Relaxed structures: Fm-3m Ag(111) on P21/c LaTaO4(100)

12 cells of Ag(111) on 2 of LaTaO4(100), with [10-1] along [010]; the film is strained by +4.0% and −3.7% in the plane and +0.1% along its normal. The learned potential PET-MAD placed the film on the substrate, for up to three pairs of terminations. DFT then relaxed up to 6 Å on each side of the interface, with the rest of the substrate held and the rest of the film rigid, and the same atoms of each slab alone.

The interface (Ag60La24O96Ta24), relaxed in r2SCAN+rVV10:
204
Lattice="5.5612 0 0 0 15.5979 0 0 0 46.08" pbc="T T F"
O 0.044 1.826 6.798
O 2.738 5.723 6.799
O 0.044 9.625 6.798
O 2.738 13.522 6.799
O 2.841 1.549 7.115
O 5.502 5.449 7.114
O 2.841 9.348 7.115
O 5.502 13.248 7.114
La 4.105 3.585 7.411
La 4.237 7.484 7.418
La 4.105 11.384 7.411
La 4.237 15.283 7.418
Ta 1.314 1.712 8.226
Ta 1.468 5.61 8.227
Ta 1.314 9.511 8.226
Ta 1.468 13.409 8.227
O 1.811 3.674 8.32
O 0.972 7.573 8.316
O 1.811 11.473 8.32
O 0.972 15.372 8.316
O 5.115 2.254 9.247
O 3.227 6.155 9.249
O 5.115 10.053 9.247
O 3.227 13.954 9.249
O 2.341 1.475 9.958
O 0.441 5.376 9.959
O 2.341 9.274 9.958
O 0.441 13.175 9.959
O 4.637 0.027 10.848
O 3.706 3.927 10.85
O 4.637 7.826 10.848
O 3.706 11.726 10.85
Ta 4.073 1.917 10.867
Ta 4.27 5.817 10.868
Ta 4.073 9.716 10.867
Ta 4.27 13.617 10.868
O 5.506 2.197 12.129
O 2.836 6.096 12.129
O 5.506 9.996 12.129
O 2.836 13.895 12.129
La 1.271 0.104 12.177
La 1.509 4.004 12.177
La 1.271 7.903 12.177
La 1.509 11.803 12.177
O 2.873 1.884 12.47
O 5.469 5.783 12.47
O 2.873 9.683 12.47
O 5.469 13.582 12.47
O 0.092 0.253 14.221
O 2.689 4.153 14.221
O 0.092 8.052 14.221
O 2.689 11.952 14.221
La 4.052 2.033 14.514
La 4.29 5.932 14.514
La 4.052 9.832 14.514
La 4.29 13.731 14.514
O 0.056 3.839 14.563
O 2.725 7.739 14.563
O 0.056 11.639 14.563
O 2.725 15.538 14.563
Ta 1.301 0.177 15.826
O 1.86 2.111 15.831
Ta 1.479 4.077 15.826
O 0.921 6.011 15.831
Ta 1.301 7.976 15.826
O 1.86 9.91 15.831
Ta 1.479 11.876 15.826
O 0.921 13.809 15.831
O 5.09 0.714 16.676
O 3.252 4.613 16.676
O 5.09 8.512 16.676
O 3.252 12.412 16.676
O 0.471 3.814 17.482
O 2.31 7.713 17.482
O 0.471 11.613 17.482
O 2.31 15.512 17.482
Ta 4.082 0.451 18.332
O 3.702 2.416 18.327
Ta 4.26 4.35 18.332
O 4.64 6.316 18.327
Ta 4.082 8.249 18.332
O 3.702 10.215 18.327
Ta 4.26 12.149 18.332
O 4.64 14.115 18.327
O 5.506 0.688 19.595
La 1.509 2.494 19.644
O 2.836 4.587 19.595
La 1.271 6.394 19.644
O 5.506 8.487 19.595
La 1.509 10.293 19.644
O 2.836 12.386 19.595
La 1.271 14.193 19.644
O 2.873 0.375 19.937
O 5.469 4.274 19.937
O 2.873 8.174 19.937
O 5.469 12.073 19.937
O 2.689 2.643 21.688
O 0.092 6.543 21.688
O 2.689 10.442 21.688
O 0.092 14.342 21.688
La 4.052 0.524 21.981
O 0.056 2.33 22.03
La 4.29 4.423 21.981
O 2.725 6.23 22.03
La 4.052 8.323 21.981
O 0.056 10.129 22.03
La 4.29 12.222 21.981
O 2.725 14.029 22.03
O 1.857 0.6 23.329
Ta 1.489 2.601 23.284
O 0.921 4.501 23.307
Ta 1.29 6.494 23.288
O 1.859 8.401 23.328
Ta 1.49 10.398 23.284
O 0.923 12.301 23.309
Ta 1.294 14.291 23.291
O 3.255 3.072 24.145
O 5.086 6.96 24.16
O 3.253 10.872 24.161
O 5.093 14.758 24.171
O 0.466 2.305 24.929
O 2.295 6.178 24.94
O 0.465 10.098 24.924
O 2.3 13.978 24.95
O 3.734 0.868 25.789
O 4.612 4.768 25.823
O 3.738 8.667 25.795
O 4.614 12.569 25.839
Ta 4.241 2.81 25.871
Ta 4.076 6.703 25.878
Ta 4.251 10.608 25.88
Ta 4.082 14.508 25.883
La 1.48 0.948 26.793
La 1.492 8.739 26.786
La 1.262 4.855 26.885
La 1.273 12.649 26.9
O 2.701 3.02 26.958
O 0.029 6.925 27.002
O 2.728 10.809 26.992
O 0.028 14.722 27.024
O 5.439 2.682 27.393
O 2.846 6.636 27.378
O 5.484 10.492 27.383
O 2.848 14.462 27.389
Ag 4.51 2.164 29.709
Ag 3.037 15.133 29.745
Ag 4.443 7.343 29.769
Ag 0.204 9.963 29.79
Ag 1.727 2.132 29.946
Ag 3.064 4.737 29.923
Ag 1.662 7.334 29.898
Ag 2.982 9.945 29.87
Ag 4.415 12.555 29.903
Ag 0.261 15.118 29.854
Ag 0.284 4.755 30.005
Ag 1.633 12.529 30.052
Ag 4.415 0.529 32.127
Ag 1.647 0.476 32.203
Ag 0.271 3.072 32.238
Ag 3.079 3.102 32.221
Ag 4.437 5.741 32.225
Ag 0.254 8.32 32.166
Ag 3.054 8.298 32.196
Ag 4.414 10.9 32.203
Ag 3.044 13.54 32.234
Ag 1.667 5.71 32.257
Ag 1.631 10.864 32.253
Ag 0.237 13.522 32.251
Ag 0.26 1.47 34.552
Ag 3.041 1.47 34.552
Ag 1.651 4.069 34.552
Ag 4.431 4.069 34.552
Ag 0.26 6.669 34.552
Ag 3.041 6.669 34.552
Ag 1.651 9.269 34.552
Ag 4.431 9.269 34.552
Ag 0.26 11.868 34.552
Ag 3.041 11.868 34.552
Ag 1.651 14.468 34.552
Ag 4.431 14.468 34.552
Ag 1.651 2.417 36.892
Ag 4.431 2.417 36.892
Ag 0.261 5.017 36.892
Ag 3.041 5.017 36.892
Ag 1.651 7.617 36.892
Ag 4.431 7.617 36.892
Ag 0.261 10.216 36.892
Ag 3.041 10.216 36.892
Ag 1.651 12.816 36.892
Ag 4.431 12.816 36.892
Ag 0.261 15.416 36.892
Ag 3.041 15.416 36.892
Ag 1.65 0.766 39.248
Ag 4.431 0.766 39.248
Ag 0.26 3.365 39.248
Ag 3.041 3.365 39.248
Ag 1.65 5.965 39.248
Ag 4.431 5.965 39.248
Ag 0.26 8.565 39.248
Ag 3.041 8.565 39.248
Ag 1.65 11.164 39.248
Ag 4.431 11.164 39.248
Ag 0.26 13.764 39.248
Ag 3.041 13.764 39.248

The strained slab of Fm-3m Ag(111) alone (Ag60), relaxed in r2SCAN+rVV10:
60
Lattice="5.5612 0 0 0 15.5979 0 0 0 22.4" pbc="T T F"
Ag 1.638 2.159 6.506
Ag 4.419 2.16 6.507
Ag 0.249 4.76 6.508
Ag 3.03 4.759 6.506
Ag 1.639 7.36 6.504
Ag 4.42 7.357 6.509
Ag 0.251 9.956 6.508
Ag 3.032 9.959 6.507
Ag 1.639 12.557 6.506
Ag 4.42 12.558 6.508
Ag 0.249 15.156 6.507
Ag 3.03 15.16 6.504
Ag 1.64 0.506 8.861
Ag 4.421 0.506 8.862
Ag 0.249 3.107 8.862
Ag 3.029 3.106 8.862
Ag 1.64 5.706 8.861
Ag 4.421 5.705 8.863
Ag 0.249 8.304 8.863
Ag 3.029 8.306 8.862
Ag 1.641 10.905 8.862
Ag 4.422 10.905 8.863
Ag 0.25 13.503 8.863
Ag 3.031 13.506 8.861
Ag 0.247 1.461 11.2
Ag 3.028 1.461 11.2
Ag 1.638 4.061 11.2
Ag 4.418 4.061 11.2
Ag 0.247 6.66 11.2
Ag 3.028 6.66 11.2
Ag 1.638 9.26 11.2
Ag 4.418 9.26 11.2
Ag 0.247 11.86 11.2
Ag 3.028 11.86 11.2
Ag 1.638 14.459 11.2
Ag 4.418 14.459 11.2
Ag 1.638 2.409 13.54
Ag 4.419 2.409 13.54
Ag 0.248 5.008 13.54
Ag 3.028 5.008 13.54
Ag 1.638 7.608 13.54
Ag 4.419 7.608 13.54
Ag 0.248 10.208 13.54
Ag 3.028 10.208 13.54
Ag 1.638 12.807 13.54
Ag 4.419 12.807 13.54
Ag 0.248 15.407 13.54
Ag 3.028 15.407 13.54
Ag 1.638 0.757 15.896
Ag 4.418 0.757 15.896
Ag 0.247 3.357 15.896
Ag 3.028 3.357 15.896
Ag 1.638 5.956 15.896
Ag 4.418 5.956 15.896
Ag 0.247 8.556 15.896
Ag 3.028 8.556 15.896
Ag 1.638 11.155 15.896
Ag 4.418 11.155 15.896
Ag 0.247 13.755 15.896
Ag 3.028 13.755 15.896
